Relaxed structures from a DFT study of Cl substituting for Al at the coincidence interface of IrAl(110) with Ta-terminated WC-type TaN(0001)

They can include metastable forms and reference structures, such as a clean host or a free molecule. Learned potentials proposed many of the starting structures, and made any amorphous part.

A periodic cell (Al53ClIr54N48Ta64), relaxed in r2SCAN with the first 50 atoms held:
220
Lattice="8.9807 4.2335 0 -8.9807 8.4671 0 -0.5475 1.3397 24.128" pbc="T T T"
Ir -3.8 4.729 0.184
Ir -0.781 4.679 0.174
Ir 2.305 4.663 0.249
Al 0.721 6.828 0.224
Al 3.76 6.801 0.234
Al -5.242 6.853 0.241
Al -2.272 6.851 0.223
Ir -0.743 9.007 0.238
Ir 2.211 8.989 0.209
Al -2.178 2.548 0.258
Al 0.869 2.566 0.292
Al 3.873 2.607 0.28
Ir 5.349 4.683 0.311
Ir 8.356 4.711 0.299
Ir -6.637 8.971 0.268
Ir -3.69 8.994 0.253
Al -2.155 11.092 0.263
Al 0.787 11.089 0.253
N 6.431 4.882 20.532
N 3.621 5.139 20.525
N 0.834 5.423 20.512
N -1.95 5.707 20.502
N -4.744 5.977 20.511
N 5.324 7.54 20.527
N 2.542 7.819 20.501
N -0.244 8.087 20.492
N -3.048 8.346 20.498
N -5.87 8.606 20.514
N 1.433 10.465 20.53
N -1.383 10.711 20.544
N 0.279 13.097 20.529
N 1.943 2.751 20.558
N -0.867 3.027 20.556
N -4.211 10.957 20.553
Ta -1.684 7.385 21.946
Ta 0.398 1.987 22.042
Ta 4.907 4.146 22.007
Ta 2.093 4.402 21.99
Ta -0.686 4.708 21.983
Ta -3.432 4.993 21.979
Ta 6.559 6.486 22.028
Ta 3.816 6.78 21.996
Ta 1.089 7.094 21.966
Ta -4.498 7.653 21.966
Ta -7.346 7.911 21.991
Ta 2.78 9.493 21.986
Ta -0.026 9.739 22.005
Ta -2.857 9.975 22.02
Ta -5.717 10.211 22.03
Ta -1.227 12.38 22.002
Al -2.235 4.693 2.299
Al 0.771 4.697 2.303
Al 0.77 8.939 2.346
Al 3.754 8.931 2.321
Ir -0.703 2.578 2.4
Ir 2.303 2.574 2.43
Al 3.787 4.7 2.356
Al 6.794 4.702 2.398
Ir -6.702 6.835 2.417
Ir -3.722 6.829 2.387
Ir -0.736 6.817 2.356
Ir 2.262 6.817 2.358
Ir 5.269 6.816 2.382
Al -8.175 8.939 2.411
Al -5.189 8.943 2.401
Al -2.209 8.944 2.376
Ir -0.703 11.063 2.446
Ir -3.686 11.048 2.454
Al -2.211 2.583 4.489
Al 0.782 2.587 4.506
Al 3.774 2.583 4.531
Ir -3.716 4.7 4.466
Ir -0.723 4.703 4.454
Ir 2.274 4.704 4.474
Ir 5.272 4.7 4.514
Ir 8.266 4.702 4.535
Al -5.218 6.816 4.509
Al -2.223 6.815 4.476
Al 0.773 6.814 4.459
Al 3.771 6.815 4.468
Ir -6.707 8.933 4.538
Ir -3.716 8.929 4.527
Ir -0.72 8.926 4.492
Ir 2.272 8.931 4.474
Al -2.208 11.048 4.541
Al 0.777 11.048 4.527
Ir -0.717 2.593 6.599
Ir 2.255 2.594 6.62
Al -2.21 4.699 6.574
Al 0.774 4.702 6.581
Al 3.759 4.698 6.606
Al 6.768 4.694 6.649
Ir -6.721 6.8 6.622
Ir -3.719 6.812 6.597
Ir -0.721 6.82 6.561
Ir 2.275 6.819 6.562
Ir 5.27 6.81 6.584
Al -2.225 8.931 6.623
Al 0.775 8.933 6.605
Al 3.774 8.931 6.585
Ir -3.729 11.047 6.639
Ir -0.722 11.031 6.634
Al -8.222 8.927 6.668
Al -5.242 8.929 6.656
Ir -0.708 4.726 8.643
Al -2.202 2.581 8.747
Ir -3.695 4.685 8.654
Ir 2.258 4.723 8.676
Ir 5.226 4.704 8.72
Ir 8.182 4.678 8.723
Al -2.201 6.814 8.715
Al 0.791 6.822 8.696
Al 3.778 6.818 8.71
Ir -6.722 8.92 8.722
Ir -3.734 8.922 8.723
Ir -0.721 8.917 8.687
Ir 2.283 8.912 8.669
Al 0.747 2.534 8.829
Al 3.71 2.57 8.799
Al -5.224 6.811 8.758
Al -2.265 11.034 8.792
Al 0.75 11.079 8.899
Al -2.174 4.769 10.83
Ir -3.66 6.765 10.808
Ir -0.64 6.843 10.828
Al -2.282 8.836 10.841
Al -5.323 8.909 10.848
Al 0.829 8.903 10.796
Al 3.877 8.898 10.817
Ir 2.221 2.747 10.937
Ir -0.807 2.803 10.89
Al 3.723 4.739 10.866
Al 6.677 4.709 10.86
Al 0.775 4.774 10.851
Ir -6.584 6.614 10.921
Ir 2.324 6.848 10.852
Ir 5.271 6.856 10.873
Ir -3.852 11.062 10.938
Ir -0.96 10.84 10.963
Cl -8.506 8.872 11.655
Ta -0.67 4.709 13.25
Ta -3.504 4.941 13.248
Ta 6.683 6.537 13.228
Ta 3.822 6.772 13.223
Ta 0.966 7.013 13.213
Ta -1.847 7.281 13.232
Ta 2.667 9.437 13.243
Ta 0.546 2.128 13.252
Ta 5.041 4.222 13.276
Ta 2.194 4.481 13.261
Ta -4.569 7.609 13.252
Ta -7.261 7.872 13.334
Ta -0.128 9.729 13.25
Ta -2.857 10.025 13.267
Ta -5.618 10.309 13.261
Ta -1.145 12.388 13.332
N 2.005 2.802 14.728
N -0.823 3.045 14.711
N 3.671 5.168 14.741
N 0.839 5.424 14.73
N -1.984 5.675 14.725
N -4.784 5.94 14.72
N 5.333 7.52 14.7
N 2.509 7.78 14.693
N -0.297 8.052 14.703
N -3.082 8.34 14.731
N 1.415 10.45 14.737
N -1.377 10.725 14.747
N -4.168 11.011 14.739
N 6.493 4.907 14.757
N -5.858 8.628 14.762
N -8.654 8.883 14.753
Ta 0.488 2.075 16.178
Ta 4.979 4.191 16.183
Ta 2.164 4.453 16.171
Ta -0.649 4.709 16.162
Ta -3.459 4.97 16.156
Ta 6.657 6.566 16.168
Ta 3.844 6.826 16.158
Ta 1.032 7.09 16.152
Ta -1.772 7.355 16.157
Ta -4.569 7.623 16.171
Ta -7.369 7.894 16.192
Ta 2.72 9.468 16.163
Ta -0.08 9.737 16.169
Ta -2.883 10.009 16.18
Ta -5.685 10.281 16.181
Ta -1.191 12.393 16.194
N 1.972 2.778 17.638
N -0.837 3.039 17.631
N 6.464 4.895 17.642
N 3.654 5.157 17.632
N 0.845 5.42 17.62
N -1.96 5.684 17.614
N -4.762 5.951 17.616
N 5.337 7.536 17.621
N 2.533 7.802 17.613
N -0.27 8.071 17.611
N -3.074 8.337 17.619
N -5.878 8.604 17.633
N -8.687 8.868 17.642
N 1.415 10.452 17.626
N -1.389 10.717 17.634
N -4.198 10.983 17.638
Ta 0.468 2.065 19.098
Ta 4.958 4.178 19.097
Ta 2.15 4.441 19.085
Ta -0.652 4.708 19.076
Ta -3.452 4.977 19.071
Ta 6.641 6.561 19.09
Ta 3.84 6.827 19.076
Ta 1.041 7.096 19.063
Ta -1.758 7.363 19.059
Ta -4.564 7.628 19.073
Ta -7.376 7.892 19.091
Ta 2.729 9.48 19.073
Ta -0.074 9.746 19.08
Ta -2.884 10.007 19.089
Ta -5.698 10.268 19.096
Ta -1.21 12.385 19.099

A periodic cell (Al53ClIr54N48Ta64), relaxed in r2SCAN with the first 50 atoms held:
220
Lattice="8.9807 4.2335 0 -8.9807 8.4671 0 -0.5475 1.3397 24.128" pbc="T T T"
Ir -3.8 4.729 0.184
Ir -0.781 4.679 0.174
Ir 2.305 4.663 0.249
Al 0.721 6.828 0.224
Al 3.76 6.801 0.234
Al -5.242 6.853 0.241
Al -2.272 6.851 0.223
Ir -0.743 9.007 0.238
Ir 2.211 8.989 0.209
Al -2.178 2.548 0.258
Al 0.869 2.566 0.292
Al 3.873 2.607 0.28
Ir 5.349 4.683 0.311
Ir 8.356 4.711 0.299
Ir -6.637 8.971 0.268
Ir -3.69 8.994 0.253
Al -2.155 11.092 0.263
Al 0.787 11.089 0.253
N 6.431 4.882 20.532
N 3.621 5.139 20.525
N 0.834 5.423 20.512
N -1.95 5.707 20.502
N -4.744 5.977 20.511
N 5.324 7.54 20.527
N 2.542 7.819 20.501
N -0.244 8.087 20.492
N -3.048 8.346 20.498
N -5.87 8.606 20.514
N 1.433 10.465 20.53
N -1.383 10.711 20.544
N 0.279 13.097 20.529
N 1.943 2.751 20.558
N -0.867 3.027 20.556
N -4.211 10.957 20.553
Ta -1.684 7.385 21.946
Ta 0.398 1.987 22.042
Ta 4.907 4.146 22.007
Ta 2.093 4.402 21.99
Ta -0.686 4.708 21.983
Ta -3.432 4.993 21.979
Ta 6.559 6.486 22.028
Ta 3.816 6.78 21.996
Ta 1.089 7.094 21.966
Ta -4.498 7.653 21.966
Ta -7.346 7.911 21.991
Ta 2.78 9.493 21.986
Ta -0.026 9.739 22.005
Ta -2.857 9.975 22.02
Ta -5.717 10.211 22.03
Ta -1.227 12.38 22.002
Al -2.222 4.713 2.299
Al 0.785 4.716 2.307
Al 0.783 8.96 2.346
Al 3.766 8.951 2.32
Ir -0.691 2.6 2.401
Ir 2.314 2.595 2.433
Al 3.797 4.721 2.358
Al 6.803 4.725 2.397
Ir -0.721 6.838 2.357
Ir 2.275 6.836 2.364
Ir 5.279 6.837 2.381
Ir -6.69 6.857 2.417
Ir -3.708 6.85 2.379
Al -8.164 8.962 2.411
Al -5.176 8.966 2.398
Al -2.195 8.966 2.372
Ir -0.689 11.086 2.444
Ir -3.674 11.072 2.45
Al -2.193 2.624 4.488
Al 0.802 2.624 4.513
Al 3.805 2.622 4.533
Ir -3.691 4.741 4.457
Ir -0.696 4.74 4.457
Ir 2.301 4.735 4.488
Ir 5.295 4.739 4.516
Ir 8.285 4.743 4.534
Al 0.801 6.849 4.464
Al -5.189 6.856 4.496
Al -2.195 6.852 4.47
Al 3.797 6.851 4.476
Ir -6.683 8.974 4.537
Ir -3.686 8.966 4.51
Ir -0.692 8.965 4.491
Ir 2.298 8.969 4.478
Al -2.187 11.088 4.533
Al 0.797 11.09 4.526
Ir -0.699 2.648 6.603
Ir 2.296 2.636 6.631
Al 3.812 4.748 6.632
Al -2.178 4.754 6.573
Al 0.806 4.752 6.59
Ir -6.678 6.866 6.614
Ir -3.68 6.874 6.573
Ir -0.682 6.873 6.562
Ir 2.314 6.863 6.575
Ir 5.307 6.876 6.584
Al -5.184 8.985 6.634
Al -2.185 8.987 6.617
Al 0.815 8.984 6.597
Al 3.816 8.985 6.578
Ir -3.681 11.089 6.631
Ir -0.698 11.089 6.63
Al 6.783 4.749 6.655
Al -8.198 8.985 6.658
Ir -3.648 4.788 8.631
Ir -0.68 4.794 8.655
Ir 2.292 4.777 8.704
Ir 5.247 4.755 8.712
Ir 8.294 4.757 8.717
Al -5.154 6.883 8.737
Al -2.156 6.89 8.701
Al 0.837 6.885 8.702
Al 3.845 6.884 8.732
Ir -6.684 8.993 8.735
Ir -3.676 8.992 8.699
Ir -0.67 8.983 8.682
Ir 2.339 8.982 8.664
Al -2.181 2.611 8.805
Al 0.774 2.645 8.782
Al 3.777 2.641 8.789
Al 0.803 11.114 8.785
Al -2.201 11.15 8.892
Al -2.132 4.868 10.843
Ir -6.621 6.841 10.843
Ir -3.587 6.909 10.816
Ir -0.595 6.926 10.835
Al -8.286 9.011 10.85
Al -2.139 8.973 10.816
Al 0.93 8.975 10.809
Al 3.89 9.078 10.812
Ir 2.215 2.695 10.928
Ir -0.678 2.864 10.91
Al 0.819 4.834 10.857
Al 3.771 4.791 10.851
Ir 2.364 6.932 10.863
Ir 5.275 7.127 10.871
Al -5.239 8.944 10.863
Ir -0.6 10.937 10.95
Ir -3.869 10.958 10.965
Cl 6.586 4.825 11.663
Ta 0.532 2.067 13.246
Ta -3.518 4.931 13.245
Ta 6.685 6.58 13.248
Ta 3.833 6.76 13.217
Ta 0.966 6.996 13.213
Ta -1.869 7.247 13.218
Ta -4.642 7.534 13.249
Ta 4.997 4.146 13.334
Ta 2.198 4.455 13.263
Ta -0.659 4.7 13.255
Ta -7.355 7.872 13.262
Ta 2.646 9.409 13.254
Ta -0.152 9.69 13.252
Ta -2.919 9.975 13.263
Ta -5.662 10.26 13.27
Ta -1.097 12.347 13.34
N 1.987 2.779 14.73
N -0.824 3.033 14.719
N 3.663 5.144 14.75
N 0.837 5.406 14.73
N -1.994 5.659 14.724
N -4.808 5.915 14.726
N 5.324 7.51 14.706
N 2.501 7.761 14.693
N -0.315 8.024 14.695
N -3.113 8.301 14.719
N -5.895 8.59 14.745
N 1.384 10.427 14.724
N 6.484 4.887 14.752
N -8.674 8.871 14.764
N -1.397 10.697 14.75
N -4.195 10.967 14.753
Ta 0.476 2.059 16.179
Ta 4.969 4.171 16.194
Ta 2.156 4.435 16.173
Ta -0.658 4.696 16.163
Ta -3.469 4.954 16.159
Ta 6.648 6.552 16.173
Ta 3.835 6.81 16.159
Ta 1.023 7.073 16.151
Ta -1.786 7.337 16.154
Ta -4.589 7.604 16.167
Ta -7.386 7.873 16.18
Ta 2.704 9.453 16.159
Ta -0.095 9.718 16.17
Ta -2.897 9.986 16.179
Ta -5.703 10.257 16.186
Ta -1.205 12.375 16.198
N 1.963 2.767 17.639
N -0.845 3.029 17.634
N 6.457 4.884 17.644
N 3.646 5.146 17.636
N 0.839 5.409 17.621
N -1.968 5.673 17.614
N -4.772 5.939 17.615
N 5.329 7.525 17.623
N 2.526 7.79 17.612
N -0.279 8.057 17.609
N -3.085 8.323 17.616
N -5.891 8.588 17.63
N -8.696 8.855 17.642
N 1.405 10.44 17.622
N -1.4 10.704 17.635
N -4.207 10.967 17.641
Ta 0.463 2.058 19.099
Ta 4.954 4.171 19.099
Ta 2.146 4.435 19.087
Ta -0.656 4.702 19.077
Ta -3.457 4.971 19.072
Ta 6.637 6.556 19.092
Ta 3.835 6.821 19.077
Ta 1.037 7.09 19.063
Ta -1.763 7.357 19.058
Ta -4.57 7.622 19.072
Ta -7.381 7.885 19.089
Ta 2.724 9.474 19.073
Ta -0.079 9.739 19.079
Ta -2.889 10 19.089
Ta -5.703 10.261 19.096
Ta -1.214 12.379 19.1

A periodic cell (Al53ClIr54N48Ta64), relaxed in r2SCAN with the first 50 atoms held:
220
Lattice="8.9807 4.2335 0 -8.9807 8.4671 0 -0.5475 1.3397 24.128" pbc="T T T"
Ir -3.8 4.729 0.184
Ir -0.781 4.679 0.174
Ir 2.305 4.663 0.249
Al 0.721 6.828 0.224
Al 3.76 6.801 0.234
Al -5.242 6.853 0.241
Al -2.272 6.851 0.223
Ir -0.743 9.007 0.238
Ir 2.211 8.989 0.209
Al -2.178 2.548 0.258
Al 0.869 2.566 0.292
Al 3.873 2.607 0.28
Ir 5.349 4.683 0.311
Ir 8.356 4.711 0.299
Ir -6.637 8.971 0.268
Ir -3.69 8.994 0.253
Al -2.155 11.092 0.263
Al 0.787 11.089 0.253
N 6.431 4.882 20.532
N 3.621 5.139 20.525
N 0.834 5.423 20.512
N -1.95 5.707 20.502
N -4.744 5.977 20.511
N 5.324 7.54 20.527
N 2.542 7.819 20.501
N -0.244 8.087 20.492
N -3.048 8.346 20.498
N -5.87 8.606 20.514
N 1.433 10.465 20.53
N -1.383 10.711 20.544
N 0.279 13.097 20.529
N 1.943 2.751 20.558
N -0.867 3.027 20.556
N -4.211 10.957 20.553
Ta -1.684 7.385 21.946
Ta 0.398 1.987 22.042
Ta 4.907 4.146 22.007
Ta 2.093 4.402 21.99
Ta -0.686 4.708 21.983
Ta -3.432 4.993 21.979
Ta 6.559 6.486 22.028
Ta 3.816 6.78 21.996
Ta 1.089 7.094 21.966
Ta -4.498 7.653 21.966
Ta -7.346 7.911 21.991
Ta 2.78 9.493 21.986
Ta -0.026 9.739 22.005
Ta -2.857 9.975 22.02
Ta -5.717 10.211 22.03
Ta -1.227 12.38 22.002
Al -2.246 4.675 2.3
Al 0.759 4.679 2.303
Al 0.756 8.92 2.35
Al 3.741 8.913 2.32
Ir -0.713 2.559 2.401
Ir 2.291 2.553 2.429
Al 3.773 4.683 2.352
Al 6.784 4.683 2.396
Ir -6.715 6.814 2.419
Ir -3.733 6.809 2.387
Ir -0.749 6.798 2.363
Ir 2.248 6.799 2.357
Ir 5.257 6.799 2.377
Al -8.185 8.918 2.412
Al -5.2 8.922 2.401
Al -2.221 8.923 2.379
Ir -0.715 11.04 2.449
Ir -3.698 11.027 2.451
Al 0.764 2.549 4.506
Al 3.755 2.549 4.524
Al -2.236 2.551 4.481
Ir -3.741 4.666 4.463
Ir -0.746 4.666 4.462
Ir 2.248 4.67 4.468
Ir 5.246 4.671 4.5
Ir 8.243 4.665 4.533
Al -5.239 6.779 4.511
Al -2.253 6.78 4.489
Al 0.745 6.781 4.463
Al 3.744 6.784 4.462
Ir -6.725 8.895 4.54
Ir -3.74 8.892 4.53
Ir -0.751 8.893 4.508
Ir 2.245 8.896 4.475
Al -2.24 11.013 4.537
Al 0.756 11.013 4.534
Ir -0.754 2.529 6.598
Ir 2.239 2.545 6.614
Al 6.714 4.648 6.624
Al -2.251 4.651 6.577
Al 0.744 4.652 6.579
Al 3.729 4.653 6.597
Ir -6.746 6.746 6.627
Ir -3.763 6.753 6.607
Ir -0.76 6.767 6.578
Ir 2.238 6.771 6.557
Ir 5.233 6.769 6.569
Al -2.287 8.88 6.647
Al 0.734 8.883 6.607
Al 3.735 8.886 6.59
Ir -3.769 11.009 6.633
Ir -0.774 10.995 6.64
Al -8.238 8.876 6.658
Al -5.267 8.876 6.671
Al -2.266 2.526 8.724
Ir -3.751 4.621 8.656
Ir -0.754 4.637 8.653
Ir 8.161 4.636 8.735
Ir 2.233 4.664 8.661
Ir 5.196 4.654 8.699
Al -2.269 6.75 8.731
Al 0.75 6.75 8.698
Al 3.739 6.76 8.7
Ir -6.845 8.844 8.728
Ir 2.235 8.848 8.67
Ir -3.775 8.855 8.72
Ir -0.781 8.854 8.707
Al 0.729 2.518 8.761
Al 3.679 2.461 8.85
Al -2.331 10.968 8.812
Al 0.676 10.968 8.789
Al -5.285 6.782 8.881
Al -2.185 4.609 10.828
Al 0.735 4.692 10.845
Ir -0.703 6.71 10.803
Ir 2.294 6.773 10.841
Al 0.694 8.746 10.801
Al -2.347 8.818 10.841
Al 3.788 8.848 10.795
Ir -0.804 2.566 10.879
Ir 2.096 2.708 10.908
Al 3.688 4.684 10.859
Al 6.633 4.655 10.88
Ir -3.616 6.571 10.871
Ir 5.237 6.781 10.866
Al -8.385 8.868 10.866
Ir 1.976 10.74 10.941
Ir -0.927 10.96 10.943
Ir -3.851 11.097 10.963
Cl -5.627 8.692 11.635
Ta 0.545 2.085 13.236
Ta -0.664 4.718 13.249
Ta -3.485 4.963 13.241
Ta 6.679 6.549 13.23
Ta 3.817 6.788 13.217
Ta 0.975 7.037 13.214
Ta -1.785 7.336 13.24
Ta 2.677 9.474 13.246
Ta 5.045 4.254 13.274
Ta 2.186 4.489 13.256
Ta -4.459 7.614 13.324
Ta -7.296 7.93 13.321
Ta -0.055 9.785 13.253
Ta -2.796 10.075 13.271
Ta -5.598 10.373 13.257
Ta -1.104 12.45 13.292
N 2.01 2.814 14.717
N -0.813 3.05 14.706
N 3.675 5.188 14.739
N 0.848 5.437 14.726
N -1.964 5.692 14.723
N -4.756 5.964 14.729
N 5.339 7.538 14.697
N 2.523 7.808 14.694
N -0.269 8.088 14.71
N -5.834 8.643 14.75
N 1.436 10.481 14.738
N -1.346 10.769 14.743
N -4.149 11.035 14.736
N 6.504 4.93 14.752
N -3.044 8.376 14.754
N -8.641 8.902 14.759
Ta 0.499 2.088 16.173
Ta 4.988 4.209 16.181
Ta 2.174 4.466 16.168
Ta -0.639 4.722 16.158
Ta -3.444 4.985 16.16
Ta 6.666 6.581 16.167
Ta 3.852 6.844 16.157
Ta 1.045 7.106 16.153
Ta -1.752 7.372 16.164
Ta -4.552 7.644 16.183
Ta -7.353 7.912 16.189
Ta 2.735 9.486 16.163
Ta -0.065 9.759 16.171
Ta -2.865 10.032 16.18
Ta -5.671 10.297 16.179
Ta -1.179 12.412 16.189
N 1.981 2.788 17.635
N -0.83 3.049 17.629
N 6.471 4.906 17.64
N 3.66 5.167 17.63
N 0.853 5.43 17.618
N -1.95 5.694 17.614
N -4.753 5.963 17.62
N 5.344 7.546 17.621
N 2.541 7.814 17.613
N -0.259 8.083 17.613
N -3.061 8.352 17.624
N -5.869 8.617 17.633
N -8.678 8.879 17.642
N 1.426 10.465 17.626
N -1.379 10.732 17.634
N -4.189 10.995 17.638
Ta 0.472 2.07 19.097
Ta 4.962 4.184 19.096
Ta 2.154 4.447 19.084
Ta -0.647 4.713 19.075
Ta -3.447 4.982 19.072
Ta 6.645 6.567 19.089
Ta 3.844 6.833 19.075
Ta 1.046 7.102 19.063
Ta -1.752 7.369 19.061
Ta -4.558 7.635 19.075
Ta -7.371 7.898 19.091
Ta 2.734 9.486 19.074
Ta -0.069 9.753 19.081
Ta -2.879 10.014 19.09
Ta -5.694 10.275 19.095
Ta -1.205 12.392 19.098

A periodic cell (Al53ClIr54N48Ta64), relaxed in r2SCAN with the first 50 atoms held:
220
Lattice="8.9807 4.2335 0 -8.9807 8.4671 0 -0.5475 1.3397 24.128" pbc="T T T"
Ir -3.8 4.729 0.184
Ir -0.781 4.679 0.174
Ir 2.305 4.663 0.249
Al 0.721 6.828 0.224
Al 3.76 6.801 0.234
Al -5.242 6.853 0.241
Al -2.272 6.851 0.223
Ir -0.743 9.007 0.238
Ir 2.211 8.989 0.209
Al -2.178 2.548 0.258
Al 0.869 2.566 0.292
Al 3.873 2.607 0.28
Ir 5.349 4.683 0.311
Ir 8.356 4.711 0.299
Ir -6.637 8.971 0.268
Ir -3.69 8.994 0.253
Al -2.155 11.092 0.263
Al 0.787 11.089 0.253
N 6.431 4.882 20.532
N 3.621 5.139 20.525
N 0.834 5.423 20.512
N -1.95 5.707 20.502
N -4.744 5.977 20.511
N 5.324 7.54 20.527
N 2.542 7.819 20.501
N -0.244 8.087 20.492
N -3.048 8.346 20.498
N -5.87 8.606 20.514
N 1.433 10.465 20.53
N -1.383 10.711 20.544
N 0.279 13.097 20.529
N 1.943 2.751 20.558
N -0.867 3.027 20.556
N -4.211 10.957 20.553
Ta -1.684 7.385 21.946
Ta 0.398 1.987 22.042
Ta 4.907 4.146 22.007
Ta 2.093 4.402 21.99
Ta -0.686 4.708 21.983
Ta -3.432 4.993 21.979
Ta 6.559 6.486 22.028
Ta 3.816 6.78 21.996
Ta 1.089 7.094 21.966
Ta -4.498 7.653 21.966
Ta -7.346 7.911 21.991
Ta 2.78 9.493 21.986
Ta -0.026 9.739 22.005
Ta -2.857 9.975 22.02
Ta -5.717 10.211 22.03
Ta -1.227 12.38 22.002
Al -2.215 4.723 2.301
Al 0.79 4.726 2.309
Al 0.788 8.971 2.345
Al 3.771 8.962 2.319
Ir -0.688 2.611 2.404
Ir 2.318 2.607 2.429
Al 3.8 4.732 2.357
Al 6.806 4.737 2.397
Ir -0.715 6.848 2.363
Ir 2.279 6.847 2.363
Ir 5.284 6.848 2.381
Ir -6.685 6.869 2.41
Ir -3.7 6.861 2.378
Al -8.16 8.974 2.409
Al -5.169 8.978 2.394
Al -2.19 8.977 2.372
Ir -3.668 11.084 2.449
Ir -0.686 11.098 2.445
Al -2.184 2.642 4.493
Al 0.817 2.643 4.514
Al 3.812 2.642 4.527
Ir -3.679 4.76 4.456
Ir -0.683 4.753 4.471
Ir 2.308 4.754 4.488
Ir 5.3 4.76 4.516
Ir 8.293 4.764 4.536
Al -5.177 6.876 4.489
Al -2.183 6.87 4.472
Al 0.813 6.867 4.469
Al 3.802 6.872 4.471
Ir -6.671 8.993 4.522
Ir -3.674 8.987 4.508
Ir -0.682 8.986 4.496
Ir 2.307 8.992 4.468
Al -2.183 11.111 4.535
Al 0.809 11.112 4.516
Ir -0.678 2.661 6.618
Ir 2.319 2.654 6.626
Al -2.166 4.779 6.577
Al 0.839 4.777 6.613
Al 3.81 4.778 6.635
Ir -6.664 6.901 6.592
Ir -3.664 6.903 6.569
Ir -0.666 6.893 6.573
Ir 2.33 6.9 6.569
Ir 5.309 6.904 6.582
Al -8.166 9.012 6.642
Al -5.17 9.015 6.629
Al -2.172 9.013 6.612
Al 0.833 9.012 6.59
Al 3.828 9.014 6.571
Ir -3.68 11.119 6.632
Ir -0.681 11.128 6.633
Al 6.785 4.778 6.652
Ir -3.643 4.829 8.63
Ir 2.36 9.047 8.629
Ir -0.667 4.813 8.679
Ir 2.293 4.809 8.696
Ir 5.328 4.795 8.71
Ir 8.299 4.792 8.747
Al -5.14 6.923 8.725
Al -2.14 6.92 8.701
Al 0.872 6.921 8.709
Ir -6.664 9.028 8.716
Ir -3.664 9.024 8.696
Ir -0.648 9.019 8.684
Al -2.18 2.686 8.756
Al 0.817 2.684 8.784
Al 3.858 6.891 8.767
Al -2.189 11.145 8.813
Al 0.83 11.15 8.773
Al 3.796 2.721 8.871
Al 0.838 4.828 10.838
Al -2.1 4.89 10.847
Ir -6.605 6.908 10.831
Ir -3.567 6.948 10.812
Ir -0.576 6.963 10.84
Ir 2.355 7.144 10.836
Al -2.1 9.007 10.813
Al 0.922 9.077 10.781
Al 3.918 9.136 10.82
Ir -0.715 2.76 10.909
Al 6.701 4.837 10.862
Ir 5.395 7.169 10.873
Al -8.238 9.016 10.875
Al -5.165 9.001 10.857
Ir -0.681 11.105 10.924
Ir 2.184 2.578 10.964
Ir -3.666 11.017 10.965
Cl 3.708 4.998 11.655
Ta -3.511 4.924 13.245
Ta 6.673 6.526 13.229
Ta 3.837 6.8 13.241
Ta 0.974 6.997 13.202
Ta -1.873 7.236 13.21
Ta -4.652 7.518 13.246
Ta 2.638 9.403 13.245
Ta 0.51 2.03 13.261
Ta 5.063 4.122 13.34
Ta 2.151 4.378 13.325
Ta -0.654 4.688 13.25
Ta -7.38 7.838 13.263
Ta -0.158 9.681 13.259
Ta -2.921 9.967 13.265
Ta -5.684 10.224 13.279
Ta -1.152 12.383 13.288
N 1.975 2.748 14.749
N -0.836 3.017 14.717
N 3.661 5.13 14.745
N 0.833 5.391 14.736
N -1.993 5.651 14.72
N -4.813 5.905 14.723
N 5.327 7.502 14.709
N 2.495 7.756 14.698
N -0.318 8.022 14.687
N -3.119 8.288 14.713
N -5.906 8.569 14.749
N 1.371 10.414 14.726
N -1.407 10.698 14.739
N 6.477 4.882 14.765
N -8.692 8.849 14.759
N -4.199 10.951 14.759
Ta 1.018 7.065 16.149
Ta 0.466 2.046 16.186
Ta 4.964 4.162 16.198
Ta 2.152 4.424 16.186
Ta -0.662 4.686 16.162
Ta -3.474 4.947 16.157
Ta 6.643 6.544 16.172
Ta 3.831 6.803 16.163
Ta -1.789 7.329 16.15
Ta -4.593 7.594 16.167
Ta -7.394 7.863 16.18
Ta 2.7 9.444 16.159
Ta -0.102 9.712 16.166
Ta -2.901 9.977 16.18
Ta -5.706 10.244 16.189
Ta -1.212 12.365 16.192
N 1.96 2.757 17.644
N -0.85 3.024 17.634
N 6.453 4.878 17.646
N 3.644 5.141 17.637
N 0.834 5.404 17.624
N -1.97 5.668 17.612
N -4.775 5.933 17.614
N 5.326 7.52 17.624
N 2.522 7.785 17.613
N -0.281 8.051 17.607
N -3.088 8.315 17.615
N -5.895 8.581 17.63
N -8.701 8.847 17.642
N 1.401 10.434 17.622
N -1.403 10.698 17.633
N -4.211 10.96 17.643
Ta 0.461 2.054 19.1
Ta 4.953 4.168 19.101
Ta 2.144 4.431 19.09
Ta -0.658 4.699 19.077
Ta -3.458 4.968 19.071
Ta 6.635 6.553 19.092
Ta 3.834 6.819 19.078
Ta 1.035 7.087 19.063
Ta -1.765 7.354 19.057
Ta -4.571 7.618 19.072
Ta -7.383 7.882 19.089
Ta 2.722 9.471 19.072
Ta -0.081 9.736 19.078
Ta -2.891 9.996 19.089
Ta -5.705 10.257 19.098
Ta -1.216 12.375 19.099
